Crystal record: VTaP2 (Pmc21)

VTaP2 was derived from VWP2 (Pmc21; itself a constructed crystal) by replacing W by Ta.

How was it computed?
The DFT code relaxed the cell in r2SCAN, with the DFT code's soft PAW datasets, plane waves to 500 eV, Gaussian smearing of 0.1 eV. A copy was also relaxed with the hybrid HSE06.

Computing times, on virtual CPUs of a shared AMD EPYC server
Method | k-points | One run
r2SCAN | 12×6×7 | 1.7 min on 1 CPU
r2SCAN+SOC | 12×6×7 | 1.9 min on 2 CPUs
HSE06 | 10×5×6 | 91 s on 4 CPUs
PBEsol+DMFT (w2dynamics) | 10×6×6 | not given
One run is the wall time to compute the 8-atom cell from scratch, at fixed geometry with those k-points, plus any analysis of its bands, orbitals and charges, which differs between methods. DMFT's k-points and times are for primitive cells, which can have fewer atoms, and one run covers its bands and all the iterations of its loop.

The formation energy's elemental references include orthorhombic P. The resistivity is only the part that phonons cause in a perfect, ordered crystal, by the Boltzmann equation with harmonic phonons and no thermal expansion. In tests, half of 74 compounds measured 1.1 to 2 times r2SCAN's value, or 1.2 to 2.1 times PBEsol's, in part from their defects. A quarter measured more, carbides often several times as much, and a few about a third less than was computed. Spin-orbit coupling is left out, and can matter with Ta: in tests with Ta, W, Re, Ir and Pt, leaving it out put the resistivity 4 to 36% low. The mean over directions is the inverse of the mean conductivity, and is near a polycrystal's value. HSE06 tends to make a metal's bands too wide and its moments too large, so a GGA is often nearer to measurement.

Where are the atoms?
The crystal is orthorhombic (Pmc21). Its primitive cell in fractional coordinates:
a, b, c = 3.288, 6.225, 5.798 Å; α, β, γ = 90°, 90°, 90°
P 0 0.3067 0.689
P 0 0.6933 0.189
P 0.5 0.1632 0.2894
P 0.5 0.8368 0.7894
V 0 0.0599 0.9978
V 0 0.9401 0.4978
Ta 0.5 0.4414 0.989
Ta 0.5 0.5586 0.489

What does the calculation predict?
Method | Formation energy (eV/atom) | Volume per atom (Å³) | Resistivity from phonons at 300 K (mean over directions), in μΩ cm
r2SCAN | −0.857 | 14.84 | 70.7
HSE06 | −0.913 | 14.52 | n/a

It has no band gap in r2SCAN, and the states at the Fermi level are mainly V d and Ta d. It has none in HSE06 either. Dynamical mean-field theory (PBEsol+DMFT in w2dynamics; U = 4.9 eV and J = 0.64 eV on V d; a static U of 2 eV on P p) describes the paramagnet at 600 K. Such results depend on U and J, and some true Mott insulators stay metals. The paramagnet is a Fermi liquid. It has a mass enhancement of 1.2 and no large unscreened d moment.

What is known of its stability?
At 0 K, r2SCAN finds no imaginary vibration in a supercell of 128 atoms.